Relaxed structures from a DFT study of the N vacancy at the prismatic stacking fault on (11-20) in GaN (P63mc)

They can include metastable forms and reference structures, such as a clean host or a free molecule. Learned potentials proposed many of the starting structures, and made any amorphous part.

A guest at one site (Ga120N119, charge +1), relaxed in r2SCAN:
239
Lattice="10.3685 0 0 0 11.0286 0 -2.5921 0 24.0629" pbc="T T T"
Ga 0.004 0.917 0.732
N 3.234 0.918 0.738
Ga 5.187 0.917 0.73
N 8.419 0.918 0.732
N 0.642 4.592 0.735
Ga 2.595 4.593 0.733
N 5.826 4.593 0.733
Ga 7.78 4.594 0.73
Ga 0.003 6.431 0.73
N 3.234 6.431 0.732
Ga 5.187 6.431 0.728
N 8.418 6.432 0.73
N 0.642 10.107 0.734
Ga 2.595 10.108 0.732
N 5.826 10.108 0.731
Ga 7.779 10.109 0.729
N 0.643 1.832 2.331
Ga 2.596 1.833 2.33
N 5.826 1.834 2.327
Ga 7.78 1.836 2.322
Ga 0.004 3.671 2.323
N 3.234 3.671 2.329
Ga 5.188 3.672 2.321
N 8.419 3.673 2.325
N 0.642 7.347 2.326
Ga 2.595 7.348 2.322
N 5.826 7.349 2.324
Ga 7.779 7.35 2.319
Ga 0.003 9.186 2.321
N 3.234 9.187 2.329
Ga 5.187 9.186 2.319
N 8.418 9.188 2.324
Ga 0.004 0.911 3.917
N 3.233 0.913 3.935
Ga 5.188 0.913 3.912
N 8.42 0.916 3.919
N 0.643 4.586 3.922
Ga 2.596 4.588 3.917
N 5.826 4.589 3.918
Ga 7.78 4.592 3.911
Ga 0.002 6.424 3.911
N 3.234 6.426 3.918
Ga 5.187 6.426 3.909
N 8.417 6.43 3.916
N 0.642 10.101 3.92
Ga 2.594 10.103 3.917
N 5.825 10.104 3.917
Ga 7.778 10.107 3.91
N 0.644 1.826 5.522
Ga 2.595 1.834 5.525
N 5.829 1.829 5.512
Ga 7.784 1.837 5.504
Ga 0.003 3.665 5.507
N 3.237 3.666 5.519
Ga 5.191 3.668 5.505
N 8.419 3.675 5.511
N 0.639 7.339 5.513
Ga 2.591 7.34 5.503
N 5.823 7.345 5.509
Ga 7.777 7.349 5.501
Ga -0.001 9.177 5.5
N 3.229 9.182 5.522
Ga 5.184 9.181 5.499
N 8.415 9.189 5.51
Ga 0.012 0.901 7.102
N 3.237 0.909 7.139
Ga 5.187 0.9 7.084
N 8.424 0.925 7.107
N 0.642 4.571 7.109
Ga 2.59 4.573 7.102
N 5.827 4.585 7.102
Ga 7.781 4.6 7.092
Ga -0.006 6.406 7.088
N 3.232 6.415 7.1
Ga 5.185 6.417 7.087
N 8.413 6.437 7.101
N 0.633 10.091 7.105
Ga 2.578 10.111 7.092
N 5.819 10.097 7.098
Ga 7.771 10.119 7.084
N 0.698 1.808 8.713
N 5.828 1.841 8.674
Ga 7.779 1.86 8.687
Ga 0.02 3.643 8.705
N 3.245 3.643 8.714
Ga 5.19 3.671 8.694
N 8.438 3.674 8.686
N 0.642 7.341 8.678
Ga 2.583 7.333 8.674
N 5.824 7.351 8.682
Ga 7.769 7.363 8.691
Ga -0.029 9.153 8.674
N 3.229 9.186 8.694
Ga 5.181 9.171 8.683
N 8.403 9.195 8.684
Ga 2.661 1.789 8.787
Ga -0.012 0.931 10.242
Ga 5.152 0.973 10.23
N 8.425 0.978 10.245
Ga 7.787 4.581 10.244
Ga -0.002 6.442 10.241
Ga 5.188 6.449 10.242
N 3.242 6.495 10.248
N 8.428 6.491 10.246
N 5.797 10.095 10.229
Ga 7.76 10.111 10.23
N 0.656 4.537 10.255
N 5.843 4.542 10.25
Ga 2.595 4.578 10.254
Ga 2.506 9.873 10.286
N 0.622 10.022 10.258
N 3.238 10.104 12.035
Ga 2.571 0.929 12.113
N 0.653 0.98 12.077
N 5.806 1.001 12.076
Ga 7.765 0.956 12.088
N 3.248 4.546 12.097
N 8.427 4.545 12.094
Ga -0.002 4.589 12.101
Ga 5.191 4.591 12.099
Ga 2.588 6.445 12.099
N 0.649 6.499 12.09
N 5.834 6.501 12.089
Ga 7.777 6.454 12.095
Ga -0.041 10.096 12.109
Ga 5.204 10.117 12.083
N 8.394 10.068 12.087
N 3.23 1.837 13.643
N 8.415 1.839 13.648
Ga -0.01 1.872 13.649
Ga 2.584 3.672 13.649
Ga -0.011 7.375 13.646
N 3.231 7.377 13.641
Ga 5.178 7.38 13.642
Ga 2.575 9.189 13.647
N 5.809 9.213 13.644
Ga 5.177 1.875 13.653
N 0.643 3.688 13.659
N 5.827 3.691 13.66
Ga 7.771 3.671 13.65
N 8.414 7.36 13.655
N 0.637 9.209 13.65
Ga 7.758 9.178 13.651
N 0.628 0.936 15.233
N 5.814 0.938 15.233
Ga 7.766 0.916 15.249
N 3.224 4.601 15.235
N 8.409 4.597 15.24
Ga 2.582 6.437 15.244
Ga 7.767 6.431 15.249
N 0.633 6.453 15.236
N 5.814 6.455 15.234
N 3.221 10.116 15.223
Ga 5.174 10.133 15.249
N 8.403 10.109 15.236
Ga 2.575 0.918 15.255
Ga -0.009 4.617 15.253
Ga 5.177 4.62 15.251
Ga -0.016 10.13 15.253
N 3.226 1.846 16.824
N 8.409 1.842 16.827
Ga -0.007 1.851 16.838
Ga 5.181 1.852 16.837
N 0.634 3.688 16.83
Ga 2.587 3.687 16.836
N 5.818 3.689 16.829
Ga 7.772 3.682 16.838
Ga -0.006 7.363 16.837
N 3.226 7.36 16.825
Ga 5.18 7.364 16.836
N 8.41 7.357 16.83
N 0.633 9.202 16.826
Ga 2.586 9.195 16.833
N 5.816 9.204 16.824
Ga 7.77 9.194 16.838
N 0.636 0.927 18.421
Ga 2.589 0.926 18.427
N 5.82 0.928 18.421
Ga 7.774 0.924 18.429
N -1.956 4.6 18.425
Ga -0.003 4.604 18.431
N 3.229 4.602 18.423
Ga 5.182 4.604 18.43
N 0.636 6.442 18.422
Ga 2.589 6.44 18.427
N 5.82 6.443 18.421
Ga 7.774 6.438 18.429
N -1.957 10.114 18.423
Ga -0.003 10.118 18.429
N 3.228 10.116 18.417
Ga 5.182 10.118 18.427
N -1.954 1.841 20.016
Ga -0.001 1.843 20.021
N 3.23 1.842 20.014
Ga 5.184 1.844 20.02
N 0.638 3.681 20.016
Ga 2.591 3.681 20.02
N 5.823 3.682 20.015
Ga 7.776 3.68 20.021
N -1.954 7.356 20.017
Ga -0.001 7.358 20.02
N 3.23 7.357 20.014
Ga 5.184 7.358 20.019
N 0.638 9.196 20.015
Ga 2.592 9.195 20.017
N 5.822 9.197 20.013
Ga 7.776 9.194 20.02
N 0.64 0.922 21.61
Ga 2.593 0.922 21.61
N 5.824 0.922 21.608
Ga 7.778 0.921 21.612
N -1.952 4.597 21.611
Ga 0.001 4.598 21.613
N 3.232 4.598 21.609
Ga 5.185 4.599 21.611
N 0.64 6.436 21.608
Ga 2.593 6.436 21.609
N 5.824 6.437 21.607
Ga 7.778 6.435 21.611
N -1.952 10.112 21.61
Ga 0.001 10.112 21.612
N 3.232 10.112 21.607
Ga 5.185 10.113 21.61
N -1.951 1.838 23.205
Ga 0.002 1.838 23.206
N 3.233 1.838 23.202
Ga 5.187 1.839 23.202
N 0.641 3.676 23.204
Ga 2.594 3.676 23.202
N 5.825 3.677 23.201
Ga 7.779 3.676 23.203
N -1.951 7.352 23.203
Ga 0.002 7.353 23.203
N 3.233 7.353 23.201
Ga 5.187 7.353 23.201
N 0.641 9.191 23.203
Ga 2.594 9.191 23.2
N 5.825 9.192 23.2
Ga 7.779 9.19 23.202

A guest at one site (Ga120N119, charge +1), relaxed in r2SCAN:
239
Lattice="10.3685 0 0 0 11.0286 0 -2.5921 0 24.0629" pbc="T T T"
Ga -0.003 0.919 0.727
N 3.228 0.921 0.737
Ga 5.181 0.919 0.727
N 8.412 0.921 0.734
N 0.636 4.596 0.734
Ga 2.589 4.597 0.728
N 5.819 4.596 0.734
Ga 7.773 4.597 0.727
Ga -0.004 6.434 0.727
N 3.228 6.435 0.735
Ga 5.181 6.434 0.727
N 8.412 6.435 0.733
N 0.636 10.11 0.733
Ga 2.589 10.111 0.729
N 5.82 10.11 0.733
Ga 7.773 10.111 0.727
N 0.633 1.84 2.326
Ga 2.586 1.839 2.321
N 5.817 1.84 2.327
Ga 7.771 1.84 2.318
Ga -0.007 3.677 2.317
N 3.226 3.679 2.333
Ga 5.181 3.677 2.319
N 8.409 3.679 2.328
N 0.634 7.353 2.327
Ga 2.586 7.358 2.317
N 5.817 7.353 2.326
Ga 7.771 7.356 2.317
Ga -0.006 9.192 2.318
N 3.226 9.194 2.33
Ga 5.18 9.192 2.319
N 8.41 9.193 2.326
Ga -0.01 0.917 3.907
N 3.224 0.925 3.925
Ga 5.178 0.918 3.909
N 8.407 0.923 3.918
N 0.629 4.597 3.921
Ga 2.579 4.607 3.902
N 5.813 4.597 3.922
Ga 7.768 4.602 3.908
Ga -0.011 6.438 3.91
N 3.222 6.441 3.923
Ga 5.177 6.437 3.911
N 8.406 6.438 3.918
N 0.632 10.11 3.918
Ga 2.584 10.115 3.913
N 5.815 10.11 3.918
Ga 7.769 10.112 3.911
N 0.626 1.839 5.51
Ga 2.574 1.84 5.504
N 5.813 1.838 5.512
Ga 7.768 1.84 5.503
Ga -0.018 3.67 5.496
N 3.222 3.679 5.525
Ga 5.179 3.671 5.499
N 8.398 3.684 5.515
N 0.629 7.353 5.513
Ga 2.578 7.371 5.498
N 5.812 7.352 5.514
Ga 7.768 7.36 5.502
Ga -0.01 9.195 5.505
N 3.223 9.207 5.524
Ga 5.179 9.194 5.506
N 8.406 9.197 5.512
Ga 2.55 4.647 7.034
Ga -0.012 0.912 7.091
Ga 5.174 0.911 7.088
N 8.405 0.933 7.104
N 3.221 0.965 7.122
N 0.63 4.588 7.104
N 5.782 4.585 7.113
Ga 7.761 4.609 7.095
Ga -0.02 6.438 7.096
N 3.223 6.438 7.108
Ga 5.177 6.437 7.097
N 8.399 6.439 7.1
N 0.63 10.111 7.103
Ga 2.577 10.132 7.107
N 5.812 10.11 7.103
Ga 7.765 10.122 7.095
N 5.806 1.842 8.685
N 0.653 1.851 8.682
Ga 2.584 1.876 8.719
Ga 7.771 1.856 8.697
Ga -0.021 3.662 8.697
Ga 5.207 3.66 8.709
N 8.409 3.682 8.679
N 0.64 7.353 8.682
Ga 2.58 7.376 8.7
N 5.827 7.352 8.684
Ga 7.773 7.374 8.699
Ga -0.009 9.181 8.698
N 3.234 9.199 8.689
Ga 5.181 9.18 8.699
N 8.417 9.197 8.682
N 8.428 0.983 10.247
N 0.681 4.527 10.23
Ga 2.631 4.524 10.197
Ga 7.785 4.578 10.25
Ga 0.009 6.447 10.244
N 3.249 6.442 10.215
Ga 5.192 6.453 10.248
N 8.433 6.48 10.243
N 0.651 10.065 10.244
Ga 2.588 10.1 10.249
N 5.836 10.063 10.247
Ga 7.78 10.098 10.248
Ga 0.002 0.943 10.255
Ga 5.192 0.936 10.262
N 3.249 1.008 10.257
N 5.825 4.538 10.25
Ga 2.592 0.938 12.114
Ga 7.784 0.934 12.106
N 0.654 0.979 12.095
N 5.842 0.977 12.097
N 3.248 4.508 12.067
N 8.438 4.529 12.085
Ga 0.016 4.57 12.096
Ga 5.188 4.578 12.111
Ga 2.594 6.413 12.081
Ga 7.788 6.444 12.1
N 0.656 6.477 12.083
N 5.841 6.482 12.087
Ga 0.003 10.097 12.102
N 3.249 10.063 12.082
Ga 5.193 10.096 12.104
N 8.43 10.055 12.09
Ga 2.593 3.647 13.648
N 3.238 7.334 13.632
Ga 0.003 7.366 13.644
Ga 5.184 7.366 13.646
Ga 2.593 9.164 13.637
Ga 7.777 9.169 13.648
N 3.243 1.829 13.666
N 8.425 1.831 13.663
Ga -0.001 1.854 13.656
Ga 5.187 1.854 13.657
N 0.651 3.678 13.657
N 5.836 3.679 13.66
Ga 7.781 3.654 13.651
N 8.427 7.344 13.655
N 0.649 9.19 13.652
N 5.832 9.19 13.656
N 0.64 0.922 15.242
N 5.824 0.922 15.243
N 3.232 4.585 15.232
N 8.417 4.586 15.239
N 0.64 6.44 15.236
Ga 2.59 6.419 15.242
N 5.823 6.44 15.237
Ga 7.775 6.42 15.25
Ga -0.002 10.116 15.249
N 3.231 10.092 15.232
N 8.416 10.097 15.239
Ga 2.59 0.899 15.255
Ga 7.775 0.903 15.254
Ga -0.001 4.606 15.25
Ga 5.184 4.605 15.253
Ga 5.182 10.116 15.251
Ga 0.002 1.838 16.838
N 3.232 1.831 16.832
Ga 5.186 1.838 16.839
N 8.417 1.833 16.833
N 0.641 3.677 16.83
Ga 2.594 3.67 16.833
N 5.825 3.677 16.832
Ga 7.779 3.671 16.837
N 3.232 7.345 16.824
N 8.417 7.347 16.83
Ga 0.002 7.353 16.834
Ga 5.186 7.353 16.835
N 0.64 9.191 16.831
Ga 2.593 9.183 16.833
N 5.824 9.191 16.831
Ga 7.778 9.185 16.836
N 0.64 0.918 18.427
Ga 2.593 0.915 18.429
N 5.825 0.918 18.427
Ga 7.778 0.916 18.429
N -1.951 4.592 18.425
Ga 0.002 4.595 18.427
N 3.232 4.591 18.422
Ga 5.186 4.595 18.428
N 0.64 6.433 18.424
Ga 2.594 6.43 18.424
N 5.824 6.433 18.424
Ga 7.778 6.43 18.427
N -1.952 10.106 18.425
Ga 0.001 10.109 18.427
N 3.232 10.105 18.422
Ga 5.186 10.109 18.428
N -1.952 1.837 20.019
Ga 0.001 1.838 20.019
N 3.232 1.836 20.018
Ga 5.185 1.838 20.019
N 0.64 3.676 20.018
Ga 2.593 3.674 20.017
N 5.824 3.676 20.018
Ga 7.778 3.674 20.019
N 3.232 7.35 20.015
N -1.952 7.35 20.017
Ga 0.001 7.352 20.017
Ga 5.185 7.352 20.017
N 0.64 9.19 20.018
Ga 2.593 9.188 20.017
N 5.824 9.19 20.018
Ga 7.778 9.189 20.018
N 0.639 0.919 21.613
Ga 2.592 0.918 21.609
N 5.823 0.919 21.612
Ga 7.777 0.918 21.609
N -1.953 4.595 21.611
Ga 0 4.595 21.609
N 3.231 4.594 21.61
Ga 5.184 4.596 21.609
N 0.639 6.433 21.611
Ga 2.592 6.433 21.607
N 5.823 6.433 21.61
Ga 7.777 6.433 21.609
N -1.953 10.109 21.611
Ga 0 10.109 21.609
N 3.231 10.108 21.61
Ga 5.184 10.109 21.609
N -1.954 1.838 23.204
Ga -0.001 1.839 23.201
N 3.23 1.838 23.204
Ga 5.183 1.839 23.2
N 0.638 3.677 23.206
Ga 2.591 3.676 23.199
N 5.822 3.677 23.204
Ga 7.775 3.676 23.2
N -1.954 7.352 23.204
Ga -0.001 7.353 23.199
N 3.23 7.352 23.203
Ga 5.183 7.353 23.199
N 0.638 9.191 23.205
Ga 2.591 9.19 23.199
N 5.822 9.191 23.204
Ga 7.775 9.19 23.2

A guest at one site (Ga120N119, charge +1), relaxed in r2SCAN:
239
Lattice="10.3685 0 0 0 11.0286 0 -2.5921 0 24.0629" pbc="T T T"
Ga -0.001 0.916 0.727
N 3.23 0.917 0.742
Ga 5.184 0.917 0.726
N 8.414 0.918 0.734
N 0.638 4.593 0.735
Ga 2.591 4.594 0.727
N 5.822 4.593 0.733
Ga 7.775 4.595 0.726
Ga -0.001 6.431 0.726
N 3.23 6.431 0.735
Ga 5.184 6.431 0.726
N 8.414 6.432 0.732
N 0.638 10.108 0.733
Ga 2.59 10.106 0.727
N 5.822 10.108 0.732
Ga 7.776 10.108 0.726
N 0.636 1.836 2.33
Ga 2.586 1.842 2.32
N 5.82 1.836 2.327
Ga 7.775 1.839 2.317
Ga -0.005 3.676 2.318
N 3.229 3.674 2.331
Ga 5.183 3.675 2.318
N 8.412 3.676 2.325
N 0.637 7.349 2.326
Ga 2.589 7.347 2.319
N 5.821 7.349 2.325
Ga 7.774 7.35 2.317
Ga -0.004 9.185 2.314
N 3.23 9.187 2.327
Ga 5.184 9.185 2.314
N 8.413 9.189 2.325
Ga -0.004 0.913 3.908
N 3.228 0.914 3.934
Ga 5.183 0.91 3.901
N 8.411 0.921 3.92
N 0.635 4.591 3.92
Ga 2.584 4.592 3.911
N 5.818 4.59 3.919
Ga 7.773 4.596 3.909
Ga -0.005 6.432 3.911
N 3.227 6.431 3.925
Ga 5.182 6.431 3.91
N 8.411 6.433 3.917
N 0.634 10.107 3.914
Ga 2.583 10.104 3.903
N 5.821 10.107 3.914
Ga 7.775 10.108 3.908
N 0.646 1.828 5.521
Ga 2.587 1.832 5.506
N 5.798 1.831 5.511
Ga 7.772 1.84 5.503
Ga -0.006 3.677 5.507
N 3.225 3.658 5.526
Ga 5.181 3.681 5.505
N 8.408 3.674 5.509
N 0.633 7.354 5.51
Ga 2.583 7.354 5.507
N 5.818 7.351 5.508
Ga 7.773 7.354 5.503
Ga -0.004 9.189 5.499
N 3.228 9.208 5.511
Ga 5.183 9.183 5.493
N 8.41 9.196 5.512
Ga -0.023 0.908 7.092
Ga 5.197 0.902 7.087
N 8.4 0.927 7.098
N 0.629 4.59 7.098
Ga 2.575 4.614 7.091
N 5.816 4.588 7.097
Ga 7.768 4.609 7.092
Ga -0.013 6.427 7.092
N 3.225 6.442 7.097
Ga 5.178 6.425 7.092
N 8.407 6.441 7.097
N 0.647 10.117 7.098
Ga 2.588 10.128 7.085
N 5.798 10.104 7.096
Ga 7.769 10.119 7.092
N 0.645 1.831 8.673
N 5.802 1.829 8.668
Ga 2.561 1.89 8.75
Ga 7.768 1.857 8.694
Ga -0.013 3.67 8.694
N 3.235 3.677 8.67
Ga 5.184 3.668 8.693
N 8.413 3.678 8.679
N 5.827 7.35 8.678
N 0.643 7.352 8.677
Ga 2.584 7.373 8.688
Ga 7.773 7.369 8.695
Ga -0.005 9.173 8.699
N 3.236 9.216 8.668
Ga 5.182 9.169 8.703
N 8.419 9.199 8.675
Ga 5.192 0.926 10.249
N 3.248 0.958 10.226
N 8.422 0.977 10.242
N 0.652 4.538 10.243
N 5.835 4.537 10.245
Ga 7.779 4.582 10.249
Ga 0.001 6.453 10.248
N 3.245 6.497 10.239
Ga 5.19 6.45 10.247
N 8.429 6.491 10.245
N 0.648 10.054 10.247
N 5.837 10.054 10.246
Ga 7.78 10.092 10.249
Ga -0.007 0.928 10.251
Ga 2.59 4.592 10.25
Ga 2.585 10.086 10.25
Ga 2.589 0.927 12.108
Ga 7.778 0.935 12.103
N 0.652 0.979 12.088
N 5.834 0.978 12.088
N 3.246 4.543 12.087
N 8.43 4.54 12.091
Ga 0.002 4.584 12.102
Ga 5.189 4.583 12.102
Ga 7.781 6.45 12.101
N 0.654 6.492 12.089
Ga 2.596 6.453 12.101
N 5.838 6.491 12.089
Ga 0 10.094 12.105
N 3.245 10.057 12.086
Ga 5.19 10.095 12.104
N 8.428 10.056 12.09
Ga 5.183 1.859 13.65
Ga 2.59 3.661 13.647
Ga 7.775 3.66 13.65
Ga -0.001 7.371 13.649
Ga 5.184 7.371 13.649
N 3.238 1.836 13.654
N 8.422 1.835 13.658
Ga -0.003 1.86 13.65
N 0.646 3.683 13.657
N 5.83 3.682 13.658
N 8.423 7.349 13.658
N 3.24 7.351 13.657
N 0.647 9.197 13.658
Ga 2.591 9.174 13.651
N 5.831 9.196 13.659
Ga 7.775 9.173 13.651
N 0.637 0.929 15.239
N 5.821 0.929 15.239
N 3.229 4.588 15.238
N 8.414 4.588 15.241
N 0.638 6.443 15.24
Ga 2.588 6.423 15.25
N 5.822 6.442 15.24
N 3.229 10.104 15.239
N 8.414 10.103 15.24
Ga 2.587 0.909 15.251
Ga 7.772 0.908 15.251
Ga -0.004 4.608 15.251
Ga 5.18 4.608 15.251
Ga 7.773 6.423 15.251
Ga -0.005 10.123 15.252
Ga 5.18 10.123 15.252
Ga 0 1.842 16.837
N 3.231 1.836 16.831
Ga 5.185 1.842 16.836
N 8.415 1.836 16.832
N 0.639 3.68 16.832
Ga 2.592 3.675 16.835
N 5.823 3.68 16.832
Ga 7.777 3.674 16.836
N 8.415 7.35 16.832
Ga 0 7.356 16.836
N 3.231 7.35 16.831
Ga 5.185 7.356 16.836
N 0.639 9.195 16.832
Ga 2.592 9.188 16.836
N 5.823 9.194 16.832
Ga 7.777 9.188 16.837
N 0.639 0.921 18.426
Ga 2.593 0.918 18.427
N 5.824 0.921 18.425
Ga 7.777 0.918 18.428
N -1.953 4.594 18.426
Ga 0.001 4.597 18.428
N 3.232 4.594 18.425
Ga 5.185 4.597 18.427
N 0.64 6.435 18.426
Ga 2.593 6.432 18.427
N 5.824 6.435 18.425
Ga 7.777 6.432 18.427
N -1.953 10.108 18.426
Ga 0.001 10.111 18.428
N 3.232 10.109 18.425
Ga 5.185 10.111 18.427
N -1.952 1.837 20.019
Ga 0.001 1.838 20.019
N 3.232 1.837 20.018
Ga 5.185 1.839 20.018
N 0.64 3.676 20.019
Ga 2.593 3.675 20.017
N 5.824 3.676 20.018
Ga 7.777 3.675 20.018
N -1.952 7.352 20.019
Ga 0.001 7.353 20.018
N 3.232 7.352 20.018
Ga 5.185 7.353 20.017
N 0.64 9.191 20.019
Ga 2.593 9.19 20.017
N 5.824 9.191 20.018
Ga 7.777 9.189 20.018
N 0.64 0.918 21.614
Ga 2.593 0.918 21.608
N 5.824 0.919 21.611
Ga 7.777 0.918 21.609
N -1.952 4.594 21.612
Ga 0.001 4.595 21.609
N 3.232 4.594 21.611
Ga 5.185 4.595 21.608
N 0.64 6.432 21.612
Ga 2.593 6.432 21.608
N 5.824 6.433 21.611
Ga 7.777 6.432 21.608
N -1.952 10.109 21.611
Ga 0.001 10.109 21.609
N 3.232 10.109 21.611
Ga 5.185 10.109 21.608
N -1.953 1.836 23.206
Ga 0 1.837 23.202
N 3.231 1.837 23.204
Ga 5.185 1.838 23.199
N 0.639 3.674 23.206
Ga 2.592 3.675 23.199
N 5.823 3.675 23.203
Ga 7.776 3.675 23.199
N -1.953 7.351 23.204
Ga 0 7.351 23.199
N 3.231 7.351 23.203
Ga 5.184 7.352 23.198
N 0.639 9.189 23.205
Ga 2.593 9.188 23.197
N 5.823 9.19 23.203
Ga 7.776 9.188 23.198

A guest at one site (Ga120N119, charge +1), relaxed in r2SCAN:
239
Lattice="10.3685 0 0 0 11.0286 0 -2.5921 0 24.0629" pbc="T T T"
Ga -0.005 0.916 0.723
N 3.228 0.918 0.737
Ga 5.182 0.916 0.723
N 8.411 0.919 0.733
N 0.635 4.595 0.738
Ga 2.584 4.601 0.728
N 5.818 4.595 0.736
Ga 7.773 4.597 0.725
Ga -0.006 6.435 0.727
N 3.228 6.434 0.739
Ga 5.182 6.434 0.727
N 8.411 6.434 0.733
N 0.636 10.108 0.734
Ga 2.588 10.108 0.728
N 5.819 10.108 0.733
Ga 7.773 10.109 0.726
N 0.632 1.838 2.323
Ga 2.58 1.835 2.313
N 5.819 1.838 2.324
Ga 7.773 1.837 2.316
Ga -0.007 3.672 2.315
N 3.226 3.673 2.346
Ga 5.182 3.67 2.312
N 8.408 3.679 2.328
N 0.634 7.351 2.328
Ga 2.583 7.354 2.318
N 5.817 7.351 2.327
Ga 7.772 7.354 2.317
Ga -0.006 9.192 2.319
N 3.226 9.192 2.334
Ga 5.182 9.192 2.319
N 8.41 9.191 2.326
Ga -0.007 0.919 3.906
N 3.226 0.941 3.922
Ga 5.181 0.916 3.903
N 8.408 0.924 3.918
N 0.641 4.589 3.926
Ga 2.578 4.602 3.905
N 5.797 4.593 3.919
Ga 7.773 4.598 3.91
Ga -0.008 6.44 3.915
N 3.225 6.421 3.93
Ga 5.181 6.443 3.914
N 8.407 6.431 3.916
N 0.632 10.114 3.917
Ga 2.582 10.111 3.917
N 5.816 10.112 3.916
Ga 7.771 10.11 3.912
N 0.641 1.849 5.508
Ga 2.581 1.837 5.506
N 5.798 1.84 5.508
Ga 7.773 1.839 5.506
Ga -0.022 3.675 5.506
Ga 5.221 3.674 5.506
N 8.398 3.68 5.508
N 0.63 7.354 5.508
Ga 2.579 7.364 5.506
N 5.817 7.352 5.508
Ga 7.772 7.358 5.506
Ga -0.01 9.194 5.507
N 3.225 9.197 5.508
Ga 5.181 9.193 5.506
N 8.407 9.195 5.508
Ga -0.01 0.909 7.102
N 3.226 0.948 7.09
Ga 5.178 0.906 7.105
N 8.408 0.931 7.094
N 0.641 4.583 7.086
Ga 2.576 4.613 7.101
N 5.797 4.586 7.093
Ga 7.77 4.609 7.097
Ga -0.01 6.43 7.093
N 3.225 6.429 7.083
Ga 5.178 6.433 7.094
N 8.407 6.438 7.097
N 0.632 10.107 7.096
Ga 2.579 10.122 7.091
N 5.816 10.106 7.096
Ga 7.769 10.121 7.096
N 0.642 1.833 8.681
N 5.83 1.833 8.68
Ga 2.582 1.854 8.704
Ga 7.775 1.856 8.701
Ga -0.005 3.654 8.702
N 3.237 3.678 8.656
Ga 5.182 3.652 8.705
N 8.419 3.683 8.675
N 0.644 7.347 8.675
N 5.828 7.347 8.676
Ga 2.585 7.373 8.7
Ga 7.774 7.373 8.7
Ga -0.004 9.175 8.698
N 3.237 9.197 8.67
Ga 5.183 9.174 8.698
N 8.421 9.196 8.678
N 3.249 0.975 10.243
N 8.431 0.975 10.246
N 0.656 4.541 10.24
N 5.838 4.541 10.242
Ga 2.594 4.586 10.243
Ga 7.782 4.582 10.249
Ga 5.191 6.45 10.248
Ga 0.002 6.451 10.249
N 3.248 6.488 10.24
N 8.43 6.49 10.246
N 0.656 10.052 10.246
Ga 2.597 10.093 10.248
N 5.839 10.053 10.246
Ga 7.782 10.094 10.249
Ga 0.003 0.931 10.252
Ga 5.191 0.931 10.251
Ga 2.598 0.931 12.102
Ga 7.783 0.932 12.103
N 0.657 0.974 12.092
N 5.841 0.974 12.092
N 3.248 4.535 12.083
N 8.433 4.538 12.09
Ga 0.006 4.581 12.101
Ga 5.191 4.58 12.101
Ga 2.598 6.447 12.1
Ga 7.783 6.448 12.102
N 0.657 6.489 12.089
N 5.84 6.489 12.09
Ga 0.007 10.093 12.102
N 3.249 10.052 12.089
Ga 5.192 10.093 12.102
N 8.433 10.052 12.091
Ga 0.001 1.856 13.649
Ga 5.186 1.856 13.649
Ga 2.593 3.656 13.646
Ga 7.778 3.657 13.648
Ga 0.001 7.37 13.649
Ga 5.186 7.37 13.649
Ga 2.594 9.171 13.648
Ga 7.778 9.171 13.649
N 3.242 1.832 13.658
N 8.426 1.833 13.66
N 0.649 3.68 13.658
N 5.833 3.68 13.658
N 3.242 7.346 13.657
N 8.426 7.347 13.66
N 0.65 9.193 13.66
N 5.834 9.194 13.66
N 0.639 0.926 15.242
Ga 2.59 0.906 15.249
N 5.824 0.926 15.241
Ga -0.002 4.606 15.25
N 3.231 4.586 15.239
Ga 5.182 4.606 15.249
N 8.416 4.586 15.241
N 0.639 6.44 15.241
Ga 2.59 6.42 15.249
N 5.824 6.44 15.241
N 3.232 10.1 15.24
Ga 5.182 10.12 15.25
N 8.416 10.1 15.242
Ga 7.775 0.906 15.25
Ga 7.775 6.42 15.25
Ga -0.002 10.12 15.25
Ga 0.001 1.84 16.835
N 3.232 1.834 16.833
Ga 5.186 1.84 16.835
N 8.417 1.834 16.834
N 0.64 3.678 16.834
Ga 2.594 3.672 16.834
N 5.824 3.678 16.833
Ga 7.778 3.672 16.835
N 3.232 7.348 16.832
N 8.417 7.348 16.834
Ga 0.001 7.354 16.835
Ga 5.186 7.355 16.835
N 0.64 9.192 16.834
Ga 2.594 9.186 16.834
N 5.824 9.193 16.833
Ga 7.778 9.186 16.835
N 0.64 0.92 18.428
Ga 2.593 0.917 18.426
N 5.824 0.92 18.427
Ga 7.777 0.916 18.426
N -1.952 4.593 18.428
Ga 0.001 4.596 18.427
N 3.232 4.593 18.427
Ga 5.185 4.596 18.426
N 0.64 6.434 18.428
Ga 2.593 6.431 18.426
N 5.824 6.434 18.427
Ga 7.777 6.431 18.426
N -1.952 10.107 18.427
Ga 0.001 10.11 18.427
N 3.232 10.107 18.427
Ga 5.185 10.11 18.426
N -1.953 1.837 20.02
Ga 0 1.838 20.017
N 3.232 1.837 20.019
Ga 5.185 1.838 20.016
N 0.639 3.676 20.023
Ga 2.593 3.675 20.016
N 5.824 3.676 20.02
Ga 7.777 3.675 20.017
N -1.953 7.351 20.02
Ga 0 7.352 20.017
N 3.231 7.351 20.019
Ga 5.185 7.352 20.016
N 0.639 9.19 20.021
Ga 2.593 9.189 20.016
N 5.824 9.19 20.019
Ga 7.777 9.189 20.017
N 0.639 0.919 21.614
Ga 2.592 0.918 21.606
N 5.823 0.919 21.612
Ga 7.776 0.917 21.606
N -1.953 4.594 21.614
Ga -0.001 4.595 21.61
N 3.23 4.594 21.613
Ga 5.184 4.595 21.607
N 0.638 6.432 21.615
Ga 2.592 6.432 21.607
N 5.823 6.433 21.612
Ga 7.776 6.432 21.607
N -1.954 10.108 21.612
Ga -0.001 10.109 21.608
N 3.23 10.109 21.612
Ga 5.184 10.109 21.606
N -1.955 1.837 23.205
Ga -0.003 1.836 23.199
N 3.229 1.838 23.204
Ga 5.182 1.838 23.197
N 0.637 3.676 23.215
Ga 2.591 3.675 23.198
N 5.821 3.676 23.206
Ga 7.774 3.675 23.198
N -1.955 7.351 23.206
Ga -0.003 7.353 23.198
N 3.229 7.351 23.205
Ga 5.182 7.353 23.197
N 0.637 9.19 23.207
Ga 2.591 9.189 23.197
N 5.821 9.19 23.204
Ga 7.774 9.189 23.198
